Relaxed surfaces of NbRh (Pmma)

Miller indices refer to the conventional cell with roughly a = 4.5 Å, b = 2.8 Å, c = 4.8 Å. A slab's termination, or an adsorbate's site, needn't be the most stable one. Unless it was free, the lattice is the bulk crystal's, which may come from another functional.

A (001) slab (4 Nb and 4 Rh atoms), relaxed in RPBE with the first 4 atoms held:
8
Lattice="2.8532 0 0 0 4.5968 0 0 0 22.8122" pbc="T T F"
Rh 1.427 3.448 6.22
Nb 0 1.149 6.847
Nb 0 3.448 8.657
Rh 1.427 1.149 9.226
Rh 1.427 3.448 11.105
Nb 0 1.149 11.701
Nb 0 3.448 13.491
Rh 1.427 1.149 14.129

A (001) slab with CO added as an adsorbate (1 C, 8 Nb, 1 O and 8 Rh atoms), relaxed in RPBE with the first 8 atoms held:
18
Lattice="2.8532 4.5968 0 -2.8532 4.5968 0 0 0 22.8122" pbc="T T F"
Rh -1.427 3.448 6.22
Rh 1.427 3.448 6.22
Nb 0 1.149 6.847
Nb 0 5.746 6.847
Nb 0 3.448 8.657
Nb 0 8.044 8.657
Rh -1.427 5.746 9.226
Rh 1.427 5.746 9.226
Rh -1.443 3.447 11.086
Rh 1.41 3.451 11.086
Nb 0.127 1.151 11.737
Nb 0.124 5.748 11.713
Nb -0.411 3.467 13.511
Nb -0.411 8.028 13.51
Rh 1.306 5.747 14.111
Rh -1.533 5.748 14.329
C -1.621 5.749 16.232
O -1.674 5.755 17.391

A (001) slab with CO added as an adsorbate (1 C, 8 Nb, 1 O and 8 Rh atoms), relaxed in RPBE with the first 8 atoms held:
18
Lattice="2.8532 4.5968 0 -2.8532 4.5968 0 0 0 22.8122" pbc="T T F"
Rh -1.427 3.448 6.22
Rh 1.427 3.448 6.22
Nb 0 1.149 6.847
Nb 0 5.746 6.847
Nb 0 3.448 8.657
Nb 0 8.044 8.657
Rh -1.427 5.746 9.226
Rh 1.427 5.746 9.226
Rh 1.397 3.446 11.089
Rh -1.443 3.453 11.077
Nb 0.142 1.14 11.735
Nb 0.149 5.774 11.719
Nb -0.453 8.048 13.485
Nb -0.457 3.456 13.563
Rh 1.168 5.717 14.193
Rh -1.661 5.787 14.194
C -0.206 2.231 15.461
O -0.227 2.089 16.643

A (001) slab with CO added as an adsorbate (1 C, 8 Nb, 1 O and 8 Rh atoms), relaxed in RPBE with the first 8 atoms held:
18
Lattice="2.8532 4.5968 0 -2.8532 4.5968 0 0 0 22.8122" pbc="T T F"
Rh -1.427 3.448 6.22
Rh 1.427 3.448 6.22
Nb 0 1.149 6.847
Nb 0 5.746 6.847
Nb 0 3.448 8.657
Nb 0 8.044 8.657
Rh -1.427 5.746 9.226
Rh 1.427 5.746 9.226
Rh -1.405 3.448 11.067
Rh 1.451 3.447 11.065
Nb -0.146 1.146 11.745
Nb -0.146 5.75 11.746
Nb 0.476 3.449 13.544
Nb 0.488 8.044 13.502
Rh -1.217 5.694 14.161
Rh 1.637 5.8 14.161
C 1.395 3.45 15.454
O 1.827 3.45 16.553

A (001) slab (8 Nb and 8 Rh atoms), relaxed in RPBE with the first 8 atoms held:
16
Lattice="2.8532 4.5968 0 -2.8532 4.5968 0 0 0 22.8122" pbc="T T F"
Rh -1.427 3.448 6.22
Rh 1.427 3.448 6.22
Nb 0 1.149 6.847
Nb 0 5.746 6.847
Nb 0 3.448 8.657
Nb 0 8.044 8.657
Rh -1.427 5.746 9.226
Rh 1.427 5.746 9.226
Rh -1.442 3.449 11.079
Rh 1.411 3.449 11.079
Nb 0.136 1.151 11.73
Nb 0.136 5.748 11.728
Nb -0.411 3.451 13.497
Nb -0.411 8.045 13.497
Rh -1.564 5.748 14.137
Rh 1.289 5.747 14.136
